Relaxed structures from a DFT study of interstitial H in amorphous InGaZnO4 of low density (5.53 g/cm³)

They can include metastable forms and reference structures, such as a clean host or a free molecule. Learned potentials proposed many of the starting structures, and made any amorphous part.

A periodic cell (Ga24HIn24O96Zn24, charge -1), relaxed in r2SCAN:
169
Lattice="13.1285 0 0 0 13.1285 0 0 0 13.1285" pbc="T T T"
Ga 11.573 0.328 0.013
O 2.868 2.283 0.101
Zn 6.181 3.543 0.111
O 7.715 0.102 0.182
Zn 1.498 0.754 0.307
O 1.264 7.578 0.257
Zn 0.038 10.703 0.327
O 11.313 11.594 0.367
In 5.574 9.916 0.523
Ga 6.001 0.381 0.705
O 0.468 4.043 0.713
O 2.877 5.372 0.794
In 10.071 6.494 0.778
O 5.943 7.924 0.797
O 10.835 8.444 0.899
O 3.46 9.625 0.879
O 5.058 11.95 0.892
Zn 9.863 10.065 0.954
O 12.904 1.047 1.074
O 5.85 5.158 1.125
O 7.601 10.43 1.064
Zn 9.369 2.848 1.243
O 10.63 4.441 1.302
Zn 0.46 6.008 1.287
In 3.142 11.602 1.547
Ga 2.071 8.621 1.568
Zn 3.892 1.907 1.883
Zn 13.008 2.609 2.03
O 0.561 9.784 2.01
O 2.579 0.439 2.066
Ga 4.227 5.156 2.052
O 5.719 1.216 2.326
Zn 12.085 8.561 2.301
O 8.792 6.481 2.375
H 9.753 10.815 2.402
In 6.728 6.949 2.475
O 12.734 6.747 2.793
O 3.847 3.548 2.868
O 9.655 2.64 3.099
In 7.922 10.718 3.138
O 2.306 7.835 3.165
O 4.743 6.439 3.266
Zn 10.84 4.216 3.38
O 12.703 3.622 3.501
O 7.368 8.758 3.531
O 3.04 10.978 3.541
O 5.984 11.552 3.732
Zn 1.784 0.198 3.792
Ga 6.018 0.298 3.889
Zn 1.226 10.267 3.966
O 11.082 8.246 4.161
In 9.336 6.962 4.314
Ga 3.665 7.54 4.292
O 7.758 0.437 4.433
O 1.797 1.937 4.527
Ga 8.849 1.927 4.535
O 7.227 6.357 4.534
Ga 12.758 7.342 4.522
Ga 4.52 10.746 4.588
O 0.82 12.041 4.737
O 9.146 10.938 4.812
O 4.625 0.99 4.889
In 3.668 3.006 4.88
O 10.435 5.299 4.923
O 4.746 8.933 4.916
Ga 0.597 3.25 4.962
O 0.581 8.825 5.03
Ga 6.971 4.82 5.379
Zn 10.286 9.555 5.373
O 7.932 3.216 5.487
O 2.03 4.29 5.532
In 6.778 8.574 5.521
O 5.236 4.31 5.665
O 9.944 1.079 5.783
Zn 8.992 12.529 5.762
O 13.072 6.227 5.963
O 3.154 6.889 6.005
O 8.833 8.142 6.048
O 4.41 11.562 6.234
O 12.505 3.229 6.329
Ga 1.695 5.818 6.434
Ga 1.083 12.307 6.546
Ga 4.206 0.349 6.591
O 6.982 10.427 6.657
In 11.409 5.034 6.778
Zn 0.283 9.389 6.787
O 11.443 9.873 6.871
In 11.476 1.595 7.043
O 2.414 0.324 7.088
O 3.951 2.427 7.05
O 7.648 5.189 7.103
O 12.575 12.929 7.151
O 1.507 10.723 7.342
Ga 8.252 3.451 7.371
Ga 5.197 3.75 7.43
O 6.287 7.734 7.419
O 10.037 3.416 7.679
In 4.39 7.077 7.733
Ga 5.679 11.344 7.657
In 8.31 7.006 7.838
Zn 11.322 11.656 7.795
O 9.322 11.947 7.757
O 5.464 0.073 7.948
Zn 2.331 2.07 7.906
O 10.561 6.715 7.872
Ga 8.309 10.35 7.939
O 6.667 2.868 8.101
O 1.625 5.728 8.303
O 4.581 5.125 8.478
O 0.163 8.557 8.637
In 11.137 8.668 8.578
Zn 2.882 10.248 8.577
O 3.034 8.23 8.776
O 9.002 8.898 8.838
O 0.947 2.556 8.928
O 11.965 4.819 8.967
O 11.372 1.271 9.107
O 4.71 10.567 9.052
Ga 1.467 7.373 9.162
O 7.171 11.075 9.217
Zn 5.895 1.544 9.273
Zn 8.419 12.665 9.406
O 11.59 10.635 9.464
Ga 10.687 5.998 9.723
O 8.77 6.142 9.745
In 10.716 3.1 9.757
In 0.731 4.427 9.828
Zn 5.977 9.472 10.044
Zn 0.281 10.094 10.007
O 4.354 2.509 10.169
O 1.936 10.916 10.191
In 0.035 1.2 10.262
O 8.721 2.772 10.262
O 6.983 0.449 10.41
In 4.328 4.622 10.487
Zn 5.58 12.105 10.464
O 11.075 7.632 10.572
O 0.852 6.808 10.816
O 6.756 7.955 10.762
In 8.822 8.038 11.03
O 12.605 3.092 11.108
O 9.351 12.522 11.132
O 10.439 4.73 11.184
O 1.825 0.838 11.324
O 2.295 4.409 11.257
In 8.307 4.621 11.299
O 4.154 6.553 11.338
In 11.013 11.168 11.366
Ga 2.359 12.157 11.385
O 4.081 12.837 11.386
O 6.208 4.691 11.482
O 12.328 12.902 11.511
Ga 3.824 1.55 11.664
O 6.101 10.621 11.711
In 8.497 1.378 11.821
Ga 12.636 7.689 11.909
O 12.74 9.562 11.852
O 9.398 9.852 11.984
Zn 2.503 6.709 12.191
In 6.036 6.669 12.315
In 7.949 11.387 12.318
O 8.466 6.492 12.498
In 11.758 4.075 12.713
O 5.362 1.816 12.821
O 12.059 6.25 12.936
O 10.397 1.73 12.963
O 8.075 3.189 12.997
Ga 2.131 3.94 13.043
O 1.666 11.841 13.116

A periodic cell (Ga24HIn24O96Zn24, charge -1), relaxed in HSE06:
169
Lattice="13.1285 0 0 0 13.1285 0 0 0 13.1285" pbc="T T T"
Ga 11.565 0.309 0.022
O 2.826 2.286 0.084
Zn 6.206 3.549 0.12
O 7.693 0.093 0.152
Zn 1.492 0.736 0.316
O 1.317 7.568 0.275
Zn 0.046 10.694 0.319
O 11.319 11.576 0.356
In 5.584 9.911 0.519
Ga 6.005 0.371 0.725
O 0.466 4.085 0.69
O 2.91 5.347 0.79
In 10.047 6.513 0.795
O 5.963 7.922 0.79
O 3.482 9.636 0.872
O 5.07 11.938 0.897
O 10.784 8.451 0.973
Zn 9.856 10.086 0.97
O 12.894 1.052 1.063
O 5.867 5.156 1.149
O 7.599 10.424 1.061
Zn 9.4 2.839 1.224
O 10.643 4.454 1.268
Zn 0.471 6.043 1.284
In 3.161 11.604 1.544
Ga 2.097 8.636 1.564
Zn 3.912 1.903 1.858
Zn 12.998 2.642 1.98
O 0.571 9.778 1.994
O 2.592 0.432 2.057
Ga 4.242 5.135 2.058
O 5.733 1.192 2.346
Zn 12.102 8.555 2.306
O 8.778 6.475 2.386
H 9.709 10.926 2.395
In 6.719 6.946 2.478
O 12.776 6.762 2.812
O 3.865 3.531 2.877
O 9.633 2.656 3.095
In 7.919 10.696 3.141
O 2.333 7.959 3.206
O 4.724 6.448 3.253
Zn 10.84 4.198 3.386
O 12.696 3.592 3.497
O 7.341 8.754 3.537
O 3.069 10.995 3.533
Zn 1.796 0.191 3.791
O 6.008 11.553 3.75
Ga 6.03 0.296 3.911
Zn 1.266 10.229 3.958
O 11.062 8.213 4.171
In 9.324 6.933 4.323
Ga 3.679 7.548 4.301
O 7.759 0.456 4.464
O 1.802 1.928 4.539
Ga 8.855 1.936 4.539
O 7.216 6.339 4.523
Ga 12.738 7.34 4.541
Ga 4.537 10.745 4.587
O 0.847 12.016 4.732
O 9.136 10.923 4.816
O 4.639 0.992 4.908
In 3.666 2.992 4.882
O 10.442 5.293 4.926
O 4.755 8.936 4.933
Ga 0.596 3.239 4.951
O 0.542 8.83 5.041
Ga 6.959 4.815 5.381
Zn 10.279 9.537 5.37
O 7.938 3.225 5.488
O 2.025 4.283 5.517
In 6.778 8.569 5.527
O 5.233 4.291 5.667
Zn 9.003 12.531 5.746
O 9.966 1.084 5.767
O 13.071 6.21 5.962
O 3.157 6.872 6.003
O 8.816 8.114 6.04
O 4.423 11.562 6.231
O 12.509 3.22 6.324
Ga 1.693 5.805 6.423
Ga 1.074 12.295 6.535
Ga 4.206 0.339 6.594
O 6.972 10.405 6.674
In 11.412 5.025 6.774
Zn 0.269 9.404 6.794
O 11.422 9.865 6.88
In 11.486 1.588 7.031
O 2.411 0.308 7.069
O 3.94 2.428 7.058
O 7.647 5.194 7.095
O 12.559 12.919 7.121
Ga 8.249 3.463 7.364
Ga 5.184 3.745 7.431
O 6.276 7.707 7.407
O 1.49 10.73 7.368
O 10.029 3.424 7.68
In 4.386 7.063 7.725
Ga 5.673 11.337 7.661
In 8.302 7.004 7.833
Zn 11.313 11.649 7.797
O 9.312 11.948 7.754
Zn 2.309 2.036 7.891
O 10.559 6.711 7.863
Ga 8.306 10.354 7.94
O 5.45 0.065 7.959
O 6.665 2.879 8.097
O 1.611 5.726 8.292
O 4.576 5.121 8.483
O 0.15 8.552 8.639
In 11.127 8.666 8.571
Zn 2.877 10.235 8.597
O 3.028 8.208 8.759
O 8.998 8.893 8.822
O 0.969 2.546 8.96
O 11.969 4.821 8.959
O 11.405 1.304 9.092
Ga 1.456 7.369 9.145
O 4.71 10.563 9.053
O 7.167 11.073 9.215
Zn 5.894 1.554 9.269
Zn 8.403 12.659 9.409
O 11.578 10.63 9.471
In 10.719 3.109 9.743
Ga 10.675 5.999 9.695
O 8.762 6.148 9.736
In 0.737 4.416 9.805
Zn 0.273 10.098 10.002
Zn 5.988 9.487 10.058
O 4.377 2.527 10.217
O 1.937 10.898 10.214
In 0.024 1.222 10.296
O 8.747 2.771 10.281
O 6.978 0.461 10.41
In 4.345 4.632 10.493
O 11.069 7.629 10.547
Zn 5.574 12.115 10.473
O 0.857 6.831 10.81
O 6.768 7.968 10.781
In 8.824 8.034 11.024
O 12.597 3.12 11.114
O 9.336 12.505 11.129
O 2.292 4.44 11.244
O 10.44 4.744 11.157
O 1.808 0.82 11.318
In 8.317 4.618 11.302
O 4.177 6.548 11.341
In 10.998 11.169 11.363
Ga 2.359 12.156 11.387
O 4.072 12.852 11.392
O 6.224 4.707 11.492
O 12.298 12.909 11.506
Ga 3.821 1.556 11.687
O 6.104 10.633 11.718
In 8.506 1.367 11.82
O 12.731 9.553 11.847
Ga 12.619 7.695 11.851
O 9.395 9.847 11.969
Zn 2.517 6.708 12.177
In 6.048 6.676 12.312
In 7.949 11.376 12.322
O 8.491 6.492 12.485
In 11.779 4.175 12.68
O 5.314 1.827 12.902
O 12.046 6.311 12.937
O 10.353 1.663 12.987
O 8.084 3.183 12.982
Ga 2.13 3.953 13.025
O 1.681 11.833 13.119

A periodic cell (Ga24HIn24O96Zn24, charge +1), relaxed in r2SCAN:
169
Lattice="13.1285 0 0 0 13.1285 0 0 0 13.1285" pbc="T T T"
O 1.756 11.815 0.019
O 2.9 2.318 0.092
Zn 6.165 3.601 0.126
O 7.768 0.107 0.279
Zn 1.564 0.748 0.306
O 1.253 7.666 0.276
Zn 0.212 10.634 0.308
In 5.564 9.934 0.574
O 11.395 11.753 0.559
O 0.453 4.018 0.698
In 10.158 6.449 0.696
O 6.171 8.025 0.718
Ga 6.049 0.418 0.791
O 2.779 5.407 0.845
O 10.891 8.495 0.794
O 3.502 9.618 1.033
O 5.172 11.934 1.026
O 12.981 1.083 1.079
O 5.774 5.263 1.081
Zn 9.099 9.041 1.074
Zn 9.318 2.873 1.297
O 10.573 4.475 1.349
Zn 0.54 5.998 1.29
O 7.827 10.447 1.3
H 10.943 11.55 1.386
In 3.205 11.623 1.627
Ga 2.06 8.62 1.652
Zn 3.898 1.963 1.907
O 2.631 0.455 2.069
Zn 0.036 2.615 2.083
Ga 4.175 5.231 2.077
O 8.847 7.287 2.141
O 0.546 9.798 2.054
Zn 12.064 8.54 2.267
O 5.722 1.255 2.394
In 6.682 6.975 2.448
O 12.739 6.746 2.753
O 3.876 3.608 2.886
O 9.7 2.545 3.108
O 2.269 7.724 3.19
O 4.747 6.508 3.301
Zn 10.892 4.111 3.412
In 7.65 10.788 3.37
O 12.77 3.66 3.512
O 7.022 8.802 3.608
O 2.933 11.047 3.626
Zn 1.795 0.197 3.803
O 5.787 11.595 3.845
O 7.567 5.795 3.947
Ga 5.991 0.338 3.959
Zn 1.088 10.358 3.998
O 11.101 8.213 4.131
In 9.381 6.898 4.2
O 7.795 0.248 4.338
O 1.826 1.989 4.39
Ga 3.619 7.556 4.355
Ga 8.887 1.766 4.513
Ga 12.809 7.325 4.489
O 9.294 10.908 4.574
Ga 4.346 10.781 4.746
O 0.726 12.126 4.765
In 3.686 3.03 4.894
O 10.465 5.267 4.88
O 4.643 1.042 4.968
Ga 0.607 3.217 4.993
O 0.569 8.841 5.027
O 4.582 8.977 5.109
Ga 7.046 4.643 5.188
Zn 10.274 9.466 5.37
O 7.887 2.982 5.48
O 5.294 4.317 5.63
In 6.669 8.687 5.625
O 9.998 0.944 5.75
O 2.028 4.17 5.73
Zn 9.076 12.387 5.756
O 13.088 6.189 5.929
O 8.74 8.067 5.891
O 3.138 6.819 6.03
O 12.466 3.175 6.309
O 4.383 11.616 6.375
Ga 1.679 5.777 6.489
Ga 1.082 12.344 6.572
Ga 4.215 0.426 6.683
O 7.022 10.518 6.681
In 11.413 5.005 6.754
O 7.773 5.168 6.849
Zn 0.287 9.411 6.786
O 11.404 9.869 6.866
O 2.389 0.417 7.037
In 11.453 1.552 7.075
O 3.988 2.469 7.098
Ga 8.268 3.424 7.306
O 1.53 10.745 7.329
O 12.597 12.919 7.266
Ga 5.237 3.805 7.415
O 6.297 7.678 7.402
O 10.04 3.362 7.667
In 8.342 6.945 7.739
In 4.371 7.092 7.743
Ga 5.705 11.423 7.748
Zn 2.295 2.183 7.84
O 10.573 6.7 7.836
Zn 11.333 11.634 7.846
O 9.336 11.932 7.769
O 5.507 0.145 8.009
Ga 8.319 10.361 8.008
O 6.704 2.982 8.163
O 1.596 5.741 8.358
O 4.594 5.153 8.481
O 0.166 8.591 8.629
In 11.149 8.643 8.57
Zn 2.904 10.277 8.583
O 3.035 8.26 8.778
O 8.989 8.842 8.773
O 0.901 2.518 8.914
O 11.95 4.792 8.963
O 4.725 10.627 9.133
O 11.323 1.217 9.152
Ga 1.465 7.406 9.18
Zn 5.973 1.614 9.318
O 7.193 11.095 9.272
O 11.535 10.6 9.514
Zn 8.486 12.657 9.487
Ga 10.689 5.975 9.718
O 8.764 6.094 9.679
In 10.712 3.077 9.769
In 0.709 4.375 9.827
Zn 0.262 10.147 9.984
Zn 5.965 9.514 10.114
In 0.015 1.124 10.248
O 4.406 2.528 10.227
O 1.936 10.911 10.21
O 8.729 2.748 10.307
O 7.033 0.465 10.462
In 4.316 4.64 10.486
O 11.065 7.622 10.562
Zn 5.638 12.149 10.571
O 6.713 7.941 10.717
O 0.863 6.916 10.851
In 8.78 7.993 10.929
O 12.583 3.027 11.111
O 2.271 4.433 11.245
O 10.442 4.725 11.201
O 9.398 12.482 11.239
O 1.794 0.806 11.334
In 8.303 4.61 11.286
O 4.129 6.556 11.378
Ga 2.39 12.158 11.392
O 6.209 4.702 11.484
In 10.979 11.03 11.474
O 4.108 12.848 11.476
O 12.303 12.8 11.571
Ga 3.889 1.57 11.71
O 6.181 10.648 11.818
In 8.499 1.389 11.878
Ga 12.617 7.712 11.931
O 12.693 9.619 11.882
O 9.297 9.75 12.011
Zn 2.464 6.776 12.186
In 6.021 6.681 12.294
O 8.5 6.489 12.463
In 8.03 11.384 12.461
In 11.733 3.996 12.741
O 5.407 1.824 12.885
O 12.108 6.214 12.917
O 10.445 1.838 12.968
O 8.057 3.203 13.039
Ga 2.117 3.958 13.023
Ga 11.655 0.476 13.104

A periodic cell (Ga24HIn24O96Zn24, charge +1), relaxed in HSE06:
169
Lattice="13.1285 0 0 0 13.1285 0 0 0 13.1285" pbc="T T T"
O 1.763 11.814 0.02
O 2.866 2.322 0.065
Zn 6.194 3.608 0.138
O 7.757 0.095 0.254
Zn 1.554 0.741 0.303
O 1.292 7.662 0.289
Zn 0.21 10.636 0.3
In 5.558 9.929 0.56
O 11.395 11.741 0.56
O 0.453 4.051 0.672
In 10.154 6.452 0.706
O 6.173 8.027 0.732
Ga 6.062 0.4 0.816
O 10.853 8.487 0.826
O 2.792 5.383 0.855
O 3.51 9.635 1.01
O 5.177 11.921 1.03
O 12.966 1.088 1.059
O 5.782 5.265 1.099
Zn 9.062 9.009 1.111
Zn 9.358 2.86 1.27
O 10.596 4.476 1.31
Zn 0.574 6.027 1.295
O 7.825 10.444 1.308
H 10.947 11.537 1.385
Ga 2.081 8.635 1.647
In 3.213 11.631 1.618
Zn 3.93 1.955 1.877
Zn 0.006 2.646 2.026
O 0.553 9.795 2.038
O 2.638 0.457 2.061
Ga 4.18 5.207 2.085
O 8.828 7.246 2.154
Zn 12.074 8.534 2.257
O 5.746 1.226 2.417
In 6.667 6.964 2.461
O 12.76 6.754 2.761
O 3.892 3.583 2.891
O 9.677 2.572 3.106
O 2.293 7.784 3.202
O 4.736 6.496 3.302
Zn 10.891 4.104 3.421
In 7.647 10.755 3.374
O 12.757 3.611 3.512
O 7.032 8.783 3.625
O 2.962 11.037 3.604
Zn 1.804 0.209 3.799
O 5.82 11.596 3.864
Ga 6.01 0.338 3.988
O 7.544 5.809 3.976
Zn 1.112 10.346 3.984
O 11.076 8.195 4.125
In 9.362 6.889 4.214
O 7.803 0.282 4.384
Ga 3.63 7.557 4.359
Ga 8.897 1.79 4.523
O 1.84 1.966 4.473
Ga 12.782 7.331 4.495
O 9.282 10.916 4.565
Ga 4.365 10.777 4.734
O 0.764 12.113 4.763
In 3.684 3.025 4.899
O 10.47 5.277 4.88
O 4.661 1.045 4.988
Ga 0.614 3.219 4.987
O 0.532 8.852 5.019
O 4.602 8.976 5.095
Ga 7.036 4.647 5.207
Zn 10.269 9.469 5.352
O 7.901 3.004 5.491
O 2.03 4.222 5.648
O 5.29 4.303 5.642
In 6.668 8.676 5.637
O 10.026 0.965 5.739
Zn 9.079 12.412 5.742
O 13.077 6.202 5.933
O 8.73 8.059 5.897
O 3.138 6.834 6.036
O 12.482 3.188 6.317
O 4.396 11.609 6.362
Ga 1.672 5.788 6.468
Ga 1.08 12.333 6.572
Ga 4.218 0.412 6.681
O 7.009 10.492 6.695
In 11.415 5.01 6.75
Zn 0.274 9.42 6.781
O 7.763 5.177 6.864
O 11.385 9.862 6.864
O 2.405 0.373 7.067
In 11.475 1.559 7.061
O 3.97 2.471 7.105
O 12.583 12.914 7.23
Ga 8.266 3.439 7.311
Ga 5.223 3.798 7.423
O 6.283 7.657 7.397
O 1.511 10.743 7.352
O 10.038 3.38 7.668
In 8.335 6.948 7.743
In 4.366 7.076 7.742
Ga 5.696 11.412 7.749
O 10.566 6.697 7.834
Zn 11.324 11.631 7.836
O 9.323 11.93 7.758
Zn 2.301 2.116 7.874
O 5.498 0.133 8.014
Ga 8.316 10.361 8.004
O 6.7 2.985 8.156
O 1.579 5.738 8.338
O 4.588 5.148 8.493
O 0.15 8.582 8.62
In 11.138 8.643 8.557
Zn 2.897 10.262 8.604
O 3.031 8.238 8.77
O 8.986 8.842 8.766
O 0.914 2.5 8.938
O 11.955 4.8 8.959
O 11.348 1.249 9.13
O 4.726 10.622 9.136
Ga 1.452 7.401 9.157
Zn 5.973 1.615 9.31
O 7.19 11.09 9.268
O 11.531 10.595 9.507
Zn 8.466 12.646 9.49
Ga 10.68 5.979 9.696
O 8.759 6.106 9.68
In 10.712 3.089 9.753
In 0.716 4.358 9.796
Zn 0.257 10.137 9.976
Zn 5.983 9.528 10.128
O 1.935 10.89 10.233
In 13.121 1.139 10.275
O 4.429 2.546 10.27
O 8.748 2.752 10.319
O 7.026 0.473 10.465
In 4.332 4.652 10.498
O 11.063 7.623 10.538
Zn 5.63 12.156 10.579
O 0.874 6.958 10.845
O 6.725 7.957 10.753
In 8.785 7.989 10.932
O 12.571 3.048 11.107
O 2.265 4.46 11.225
O 10.441 4.735 11.175
O 9.383 12.465 11.233
O 1.759 0.784 11.325
In 8.312 4.608 11.289
O 4.151 6.546 11.399
Ga 2.382 12.159 11.389
O 6.225 4.719 11.497
In 10.968 11.028 11.455
O 4.093 12.866 11.473
O 12.269 12.798 11.564
Ga 3.903 1.578 11.736
O 6.189 10.662 11.829
In 8.509 1.379 11.872
Ga 12.597 7.719 11.882
O 12.673 9.617 11.878
O 9.3 9.752 11.989
Zn 2.469 6.797 12.162
In 6.033 6.686 12.308
O 8.524 6.488 12.459
In 8.04 11.37 12.47
In 11.759 4.08 12.702
O 12.101 6.254 12.905
O 5.364 1.831 12.973
O 10.408 1.783 12.973
O 8.065 3.193 13.024
Ga 2.116 3.972 13
Ga 11.639 0.457 13.109

A periodic cell (Ga24HIn24O96Zn24, charge +1), relaxed in r2SCAN:
169
Lattice="13.1285 0 0 0 13.1285 0 0 0 13.1285" pbc="T T T"
O 1.751 11.819 0.017
Ga 11.55 0.261 0.103
O 2.844 2.284 0.124
Zn 6.216 3.537 0.129
O 7.766 0.108 0.166
Zn 0.103 10.732 0.326
Zn 1.515 0.714 0.355
O 1.375 7.513 0.406
In 5.742 9.916 0.542
O 11.279 11.526 0.462
Ga 6.093 0.39 0.772
O 0.47 4.102 0.768
O 6.133 7.97 0.822
O 3.646 9.63 0.844
In 9.941 6.582 0.906
Zn 10.003 10.016 0.925
O 2.878 5.243 1.033
O 5.271 11.886 1.036
O 12.918 0.968 1.129
Zn 9.451 2.853 1.205
O 5.875 5.165 1.155
O 8.069 10.519 1.229
O 10.628 4.542 1.268
Zn 12.653 7.999 1.361
In 3.274 11.6 1.539
O 10.765 8.457 1.65
Ga 2.289 8.662 1.557
Zn 3.948 1.896 1.869
Zn 12.954 2.619 1.944
Zn 1.314 5.97 1.948
O 0.72 9.716 1.901
O 2.659 0.405 2.086
Ga 4.333 5.049 2.17
O 5.759 1.205 2.384
O 8.714 6.421 2.518
In 6.696 6.951 2.551
O 12.839 6.589 2.752
O 3.943 3.458 2.969
O 2.365 7.565 3.029
O 9.611 2.682 3.085
H 10.86 8.328 3.124
Zn 10.855 4.205 3.338
In 7.706 10.779 3.263
O 4.777 6.384 3.35
O 12.675 3.533 3.495
O 3.018 10.835 3.471
O 7.173 8.815 3.557
Zn 1.812 0.205 3.787
Zn 1.11 10.325 3.807
O 5.857 11.588 3.864
Ga 5.982 0.335 3.976
O 10.953 8.12 4.149
Ga 3.634 7.468 4.328
O 7.754 0.42 4.43
Ga 12.751 7.352 4.392
Ga 8.834 1.949 4.529
In 9.233 6.782 4.492
O 9.296 11.028 4.52
O 1.781 1.875 4.65
O 7.132 6.368 4.654
Ga 4.394 10.72 4.667
O 0.888 12.019 4.756
O 10.427 5.196 4.941
O 0.567 8.838 4.877
O 4.57 0.967 4.966
In 3.62 2.978 4.965
Ga 0.555 3.194 4.961
O 4.625 8.902 4.976
Zn 10.144 9.546 5.319
O 1.964 4.328 5.422
Ga 6.885 4.783 5.444
O 7.872 3.194 5.513
In 6.658 8.535 5.555
Zn 9.021 12.527 5.678
O 9.938 1.102 5.774
O 5.156 4.314 5.761
O 13.01 6.3 5.914
O 3.085 6.864 6.023
O 8.76 8.189 6.04
O 4.283 11.505 6.333
O 12.53 3.23 6.384
Ga 1.607 5.803 6.399
Zn 0.258 9.359 6.63
O 6.934 10.442 6.606
Ga 1.022 12.33 6.562
Ga 4.143 0.324 6.66
O 11.397 9.869 6.727
In 11.417 5.018 6.779
In 11.424 1.631 7.097
O 3.89 2.409 7.125
O 7.648 5.177 7.123
O 12.496 12.947 7.092
O 2.365 0.272 7.199
Ga 8.241 3.434 7.402
Ga 5.143 3.721 7.518
O 6.213 7.732 7.466
O 1.299 10.746 7.51
O 10.028 3.401 7.717
Ga 5.658 11.349 7.694
Zn 11.235 11.657 7.651
O 9.266 11.924 7.652
O 10.467 6.695 7.802
In 4.321 7.027 7.751
In 8.219 7.008 7.867
Ga 8.252 10.339 7.896
O 5.44 0.07 7.971
Zn 2.281 2.021 7.993
O 6.648 2.872 8.148
O 1.575 5.737 8.277
In 11.072 8.674 8.432
O 0.083 8.536 8.47
O 4.535 5.11 8.556
Zn 2.912 10.242 8.588
O 2.981 8.24 8.751
O 8.95 8.903 8.804
O 0.948 2.565 9.042
O 11.956 4.86 8.955
Ga 1.388 7.412 9.072
O 4.71 10.575 9.114
O 11.416 1.312 9.183
O 7.149 11.09 9.185
Zn 5.893 1.531 9.306
O 11.555 10.659 9.342
Zn 0.323 10.442 9.368
Zn 8.443 12.63 9.394
Ga 10.622 6.011 9.645
In 10.759 3.147 9.83
In 0.726 4.455 9.829
O 8.719 6.161 9.765
Zn 5.972 9.487 10.073
O 1.923 10.872 10.212
O 4.365 2.509 10.256
O 8.767 2.821 10.298
O 7.036 0.456 10.415
In 0.018 1.261 10.42
O 11.01 7.695 10.4
In 4.329 4.626 10.572
Zn 5.657 12.123 10.569
O 0.784 6.899 10.764
O 6.715 7.962 10.787
In 8.779 8.047 11.007
O 9.43 12.465 11.081
O 12.607 3.215 11.205
O 10.475 4.853 11.197
O 1.856 0.808 11.348
O 2.254 4.547 11.339
In 11.122 11.119 11.327
In 8.336 4.644 11.359
Ga 2.373 12.124 11.389
O 6.223 4.708 11.527
O 4.128 6.546 11.455
O 4.114 12.788 11.484
Ga 12.482 7.82 11.596
O 12.366 12.862 11.611
Ga 3.829 1.517 11.724
In 8.549 1.382 11.81
O 6.288 10.633 11.775
O 12.628 9.612 11.928
O 9.502 9.771 12.014
Zn 2.383 6.735 12.099
In 6.032 6.674 12.363
In 8.131 11.401 12.375
O 8.458 6.546 12.533
In 11.899 4.504 12.736
O 5.34 1.801 12.929
O 11.878 6.688 12.941
O 10.343 1.601 13.029
O 8.099 3.194 12.999
Ga 2.099 3.935 13.082
